Relaxed structures from a DFT study of HfCl4 adsorbed on bare diamond(100), with symmetric dimers (2×1)

They can include metastable forms and reference structures, such as a clean host or a free molecule. Learned potentials proposed many of the starting structures, and made any amorphous part.

A slab (C128Cl4H16Hf), relaxed in r2SCAN+rVV10 with the first 64 atoms held:
149
Lattice="10.0616 0 0 0 10.0616 0 0 0 28" pbc="T T F"
H 0.001 0.067 5
H 2.516 0.067 5
H 5.032 0.066 5
H 7.547 0.067 5
H 0.001 2.549 5.038
H 2.516 2.549 5.038
H 5.032 2.549 5.038
H 7.547 2.549 5.038
H 0 5.096 5.001
H 2.516 5.096 5.001
H 5.031 5.096 5.001
H 7.546 5.096 5.001
H 0 7.579 5.038
H 2.516 7.579 5.038
H 5.031 7.579 5.038
H 7.546 7.579 5.038
C 0.001 0.481 6.013
C 2.516 0.481 6.013
C 5.032 0.481 6.013
C 7.547 0.481 6.013
C 0.001 2.103 6.038
C 2.516 2.103 6.038
C 5.032 2.103 6.038
C 7.547 2.103 6.038
C 0.001 5.511 6.014
C 2.516 5.511 6.014
C 5.031 5.511 6.014
C 7.547 5.511 6.014
C 0 7.133 6.038
C 2.516 7.133 6.038
C 5.031 7.133 6.038
C 7.547 7.133 6.038
C 1.258 0.115 6.818
C 3.774 0.115 6.818
C 6.289 0.115 6.818
C 8.805 0.115 6.818
C 1.258 5.146 6.818
C 3.774 5.146 6.818
C 6.289 5.146 6.818
C 8.804 5.146 6.818
C 1.258 2.451 6.853
C 3.774 2.451 6.853
C 6.289 2.451 6.853
C 8.805 2.451 6.853
C 1.258 7.481 6.852
C 3.774 7.481 6.853
C 6.289 7.481 6.853
C 8.804 7.481 6.853
C 1.258 3.819 7.641
C 3.774 3.819 7.641
C 6.289 3.819 7.641
C 8.804 3.819 7.641
C 1.258 8.85 7.641
C 3.774 8.85 7.641
C 6.289 8.85 7.641
C 8.804 8.85 7.641
C 1.258 1.255 7.83
C 3.774 1.255 7.829
C 6.289 1.255 7.83
C 8.805 1.255 7.829
C 1.258 6.286 7.829
C 3.774 6.286 7.83
C 6.289 6.286 7.83
C 8.804 6.286 7.83
C 0.001 3.819 8.564
C 2.513 3.818 8.57
C 5.032 3.821 8.565
C 7.549 3.819 8.569
C 0.001 8.851 8.564
C 2.516 8.852 8.565
C 5.031 8.852 8.565
C 7.546 8.852 8.564
C 0.001 1.257 8.681
C 2.514 1.259 8.686
C 5.032 1.257 8.681
C 7.549 1.259 8.685
C 0.001 6.29 8.677
C 2.517 6.289 8.679
C 5.031 6.288 8.681
C 7.546 6.289 8.679
C 0.001 2.561 9.438
C 5.032 2.564 9.438
C 0.001 7.595 9.434
C 2.517 7.596 9.436
C 5.031 7.596 9.438
C 7.546 7.595 9.435
C 2.506 2.561 9.453
C 7.556 2.563 9.451
C 0.001 0.013 9.599
C 2.514 0.015 9.603
C 5.031 0.014 9.601
C 7.548 0.014 9.601
C 0.001 5.046 9.59
C 2.516 5.045 9.596
C 5.031 5.045 9.599
C 7.546 5.046 9.595
C 1.23 2.558 10.3
C 3.773 2.567 10.275
C 6.292 2.565 10.276
C 8.83 2.561 10.294
C 1.259 7.595 10.271
C 3.773 7.597 10.274
C 6.288 7.595 10.273
C 8.804 7.594 10.269
C 1.254 0.014 10.545
C 3.773 0.013 10.545
C 6.29 0.013 10.544
C 8.807 0.014 10.539
C 1.259 5.047 10.528
C 3.773 5.045 10.541
C 6.289 5.046 10.541
C 8.804 5.049 10.527
C 1.234 1.375 11.347
C 3.772 1.377 11.328
C 6.289 1.376 11.329
C 8.825 1.381 11.326
C 1.25 3.711 11.331
C 3.772 3.709 11.348
C 8.816 3.716 11.332
C 1.259 6.407 11.322
C 3.773 6.407 11.327
C 6.289 6.408 11.325
C 8.804 6.409 11.316
C 8.805 8.736 11.347
C 6.291 3.712 11.352
C 1.257 8.736 11.351
C 3.773 8.738 11.354
C 6.289 8.737 11.353
C 7.555 1.844 12.001
C 2.508 1.854 11.991
C 5.031 1.852 12.012
C 2.508 3.23 12.017
C 5.031 3.226 12.027
C 7.557 3.225 12.005
C 0 6.872 12.007
C 2.515 6.877 12.008
C 5.031 6.878 12.009
C 7.548 6.871 12.011
C -0.001 8.244 12.01
C 7.549 8.245 12.012
C 2.514 8.252 12.026
C 5.032 8.252 12.027
C 0.004 3.336 12.105
C 10.049 1.728 12.196
Cl 0.028 4.07 13.784
Hf 9.694 1.463 14.481
Cl 8.825 9.389 14.591
Cl 1.716 1.248 15.426
Cl 8.15 2.5 15.896

A slab (C128Cl4H16Hf), relaxed in r2SCAN+rVV10 with the first 64 atoms held:
149
Lattice="10.0616 0 0 0 10.0616 0 0 0 28" pbc="T T F"
H 0.001 0.067 5
H 2.516 0.067 5
H 5.032 0.066 5
H 7.547 0.067 5
H 0.001 2.549 5.038
H 2.516 2.549 5.038
H 5.032 2.549 5.038
H 7.547 2.549 5.038
H 0 5.096 5.001
H 2.516 5.096 5.001
H 5.031 5.096 5.001
H 7.546 5.096 5.001
H 0 7.579 5.038
H 2.516 7.579 5.038
H 5.031 7.579 5.038
H 7.546 7.579 5.038
C 0.001 0.481 6.013
C 2.516 0.481 6.013
C 5.032 0.481 6.013
C 7.547 0.481 6.013
C 0.001 2.103 6.038
C 2.516 2.103 6.038
C 5.032 2.103 6.038
C 7.547 2.103 6.038
C 0.001 5.511 6.014
C 2.516 5.511 6.014
C 5.031 5.511 6.014
C 7.547 5.511 6.014
C 0 7.133 6.038
C 2.516 7.133 6.038
C 5.031 7.133 6.038
C 7.547 7.133 6.038
C 1.258 0.115 6.818
C 3.774 0.115 6.818
C 6.289 0.115 6.818
C 8.805 0.115 6.818
C 1.258 5.146 6.818
C 3.774 5.146 6.818
C 6.289 5.146 6.818
C 8.804 5.146 6.818
C 1.258 2.451 6.853
C 3.774 2.451 6.853
C 6.289 2.451 6.853
C 8.805 2.451 6.853
C 1.258 7.481 6.852
C 3.774 7.481 6.853
C 6.289 7.481 6.853
C 8.804 7.481 6.853
C 1.258 3.819 7.641
C 3.774 3.819 7.641
C 6.289 3.819 7.641
C 8.804 3.819 7.641
C 1.258 8.85 7.641
C 3.774 8.85 7.641
C 6.289 8.85 7.641
C 8.804 8.85 7.641
C 1.258 1.255 7.83
C 3.774 1.255 7.829
C 6.289 1.255 7.83
C 8.805 1.255 7.829
C 1.258 6.286 7.829
C 3.774 6.286 7.83
C 6.289 6.286 7.83
C 8.804 6.286 7.83
C 0.001 3.82 8.562
C 2.516 3.821 8.565
C 5.031 3.82 8.563
C 7.546 3.819 8.56
C 10.059 8.849 8.57
C 2.514 8.85 8.569
C 5.035 8.85 8.57
C 7.548 8.851 8.565
C 0.001 1.258 8.678
C 2.516 1.257 8.68
C 5.031 1.258 8.679
C 7.546 1.259 8.676
C 2.515 6.29 8.684
C 5.035 6.29 8.685
C 7.547 6.289 8.68
C 10.06 6.291 8.685
C 0.002 2.565 9.435
C 2.516 2.565 9.437
C 5.03 2.565 9.436
C 7.546 2.564 9.434
C 2.507 7.594 9.448
C 7.556 7.593 9.444
C 5.04 7.594 9.453
C 10.055 7.593 9.455
C 0.002 0.016 9.593
C 2.514 0.014 9.599
C 5.03 0.015 9.597
C 7.548 0.018 9.589
C 0.002 5.042 9.593
C 2.514 5.045 9.599
C 5.03 5.043 9.597
C 7.547 5.04 9.589
C 1.258 2.567 10.274
C 3.773 2.567 10.274
C 6.288 2.566 10.269
C 8.805 2.566 10.27
C 1.239 7.596 10.298
C 3.773 7.597 10.277
C 6.322 7.596 10.298
C 8.794 7.595 10.309
C 1.257 0.013 10.539
C 3.773 0.015 10.541
C 6.29 0.021 10.529
C 8.804 0.018 10.521
C 1.257 5.046 10.539
C 3.773 5.044 10.541
C 6.29 5.038 10.529
C 8.804 5.041 10.522
C 1.257 1.376 11.327
C 3.772 1.378 11.327
C 6.288 1.38 11.322
C 8.806 1.377 11.32
C 6.288 3.706 11.347
C 8.806 3.709 11.345
C 1.236 6.41 11.325
C 3.772 6.407 11.325
C 6.3 6.397 11.318
C 8.815 6.402 11.3
C 1.236 8.738 11.349
C 3.772 8.741 11.349
C 8.815 8.747 11.323
C 6.299 8.752 11.342
C 1.257 3.71 11.352
C 3.772 3.708 11.352
C -0.001 1.85 12.007
C 2.514 1.85 12.009
C 5.031 1.849 12.007
C 7.548 1.85 12.001
C -0.001 3.224 12.022
C 2.514 3.224 12.025
C 5.031 3.225 12.023
C 7.548 3.223 12.016
C 2.506 6.88 12.002
C 5.038 6.88 11.997
C 2.506 8.257 12.017
C 5.038 8.258 12.012
C 7.557 6.748 12.09
C 10.051 6.761 12.122
C 7.557 8.391 12.107
C 10.051 8.375 12.14
Cl 7.606 6.015 13.763
Cl 7.607 9.093 13.791
Hf 9.807 7.548 14.169
Cl 0.881 5.763 15.196
Cl 0.864 9.305 15.259

A slab (C128Cl4H16Hf), relaxed in r2SCAN+rVV10 with the first 64 atoms held:
149
Lattice="10.0616 0 0 0 10.0616 0 0 0 28" pbc="T T F"
H 0.001 0.067 5
H 2.516 0.067 5
H 5.032 0.066 5
H 7.547 0.067 5
H 0.001 2.549 5.038
H 2.516 2.549 5.038
H 5.032 2.549 5.038
H 7.547 2.549 5.038
H 0 5.096 5.001
H 2.516 5.096 5.001
H 5.031 5.096 5.001
H 7.546 5.096 5.001
H 0 7.579 5.038
H 2.516 7.579 5.038
H 5.031 7.579 5.038
H 7.546 7.579 5.038
C 0.001 0.481 6.013
C 2.516 0.481 6.013
C 5.032 0.481 6.013
C 7.547 0.481 6.013
C 0.001 2.103 6.038
C 2.516 2.103 6.038
C 5.032 2.103 6.038
C 7.547 2.103 6.038
C 0.001 5.511 6.014
C 2.516 5.511 6.014
C 5.031 5.511 6.014
C 7.547 5.511 6.014
C 0 7.133 6.038
C 2.516 7.133 6.038
C 5.031 7.133 6.038
C 7.547 7.133 6.038
C 1.258 0.115 6.818
C 3.774 0.115 6.818
C 6.289 0.115 6.818
C 8.805 0.115 6.818
C 1.258 5.146 6.818
C 3.774 5.146 6.818
C 6.289 5.146 6.818
C 8.804 5.146 6.818
C 1.258 2.451 6.853
C 3.774 2.451 6.853
C 6.289 2.451 6.853
C 8.805 2.451 6.853
C 1.258 7.481 6.852
C 3.774 7.481 6.853
C 6.289 7.481 6.853
C 8.804 7.481 6.853
C 1.258 3.819 7.641
C 3.774 3.819 7.641
C 6.289 3.819 7.641
C 8.804 3.819 7.641
C 1.258 8.85 7.641
C 3.774 8.85 7.641
C 6.289 8.85 7.641
C 8.804 8.85 7.641
C 1.258 1.255 7.83
C 3.774 1.255 7.829
C 6.289 1.255 7.83
C 8.805 1.255 7.829
C 1.258 6.286 7.829
C 3.774 6.286 7.83
C 6.289 6.286 7.83
C 8.804 6.286 7.83
C 0.003 3.819 8.569
C 2.516 3.819 8.564
C 5.028 3.819 8.569
C 7.547 3.821 8.564
C 0 8.851 8.565
C 2.516 8.851 8.563
C 5.032 8.852 8.565
C 7.547 8.851 8.565
C 0.003 1.259 8.685
C 2.516 1.257 8.68
C 5.029 1.259 8.685
C 7.547 1.257 8.681
C 0 6.289 8.68
C 2.516 6.289 8.678
C 5.032 6.289 8.68
C 7.547 6.288 8.681
C 2.516 2.561 9.438
C 7.547 2.563 9.436
C 0 7.595 9.437
C 2.516 7.596 9.435
C 5.032 7.595 9.437
C 7.547 7.596 9.438
C 0.01 2.564 9.451
C 5.022 2.564 9.451
C 0.001 0.014 9.601
C 2.516 0.012 9.597
C 5.03 0.014 9.601
C 7.547 0.013 9.6
C 0 5.046 9.597
C 2.516 5.046 9.592
C 5.032 5.046 9.597
C 7.547 5.045 9.599
C 1.285 2.561 10.296
C 3.747 2.561 10.297
C 6.288 2.568 10.274
C 8.805 2.568 10.274
C 1.259 7.595 10.272
C 3.773 7.595 10.272
C 6.289 7.596 10.274
C 8.804 7.596 10.274
C 1.26 0.014 10.54
C 3.772 0.014 10.54
C 6.289 0.013 10.543
C 8.805 0.013 10.543
C 1.259 5.047 10.531
C 3.773 5.047 10.531
C 6.289 5.045 10.541
C 8.805 5.045 10.541
C 1.279 1.376 11.33
C 3.753 1.375 11.33
C 6.289 1.376 11.327
C 8.805 1.376 11.326
C 1.268 3.712 11.337
C 3.764 3.712 11.337
C 6.287 3.71 11.349
C 8.807 3.71 11.349
C 1.258 6.408 11.322
C 3.774 6.408 11.322
C 6.289 6.407 11.326
C 8.805 6.407 11.326
C 1.259 8.738 11.351
C 3.773 8.738 11.351
C 6.289 8.737 11.354
C 8.804 8.737 11.354
C 0.008 1.853 11.983
C 5.024 1.853 11.983
C 7.547 1.852 12.011
C 0.008 3.23 12.018
C 5.024 3.23 12.018
C 7.547 3.226 12.024
C 0.001 6.873 12.013
C 2.516 6.877 12.007
C 5.031 6.873 12.014
C 7.547 6.878 12.008
C 0.002 8.247 12.016
C 5.03 8.247 12.016
C 2.516 8.251 12.022
C 7.547 8.252 12.027
C 2.516 3.317 12.105
C 2.516 1.722 12.184
Cl 2.516 3.913 13.843
Hf 2.513 1.304 14.483
Cl 0.645 10.021 14.606
Cl 4.368 10.004 14.605
Cl 2.522 2.368 16.579
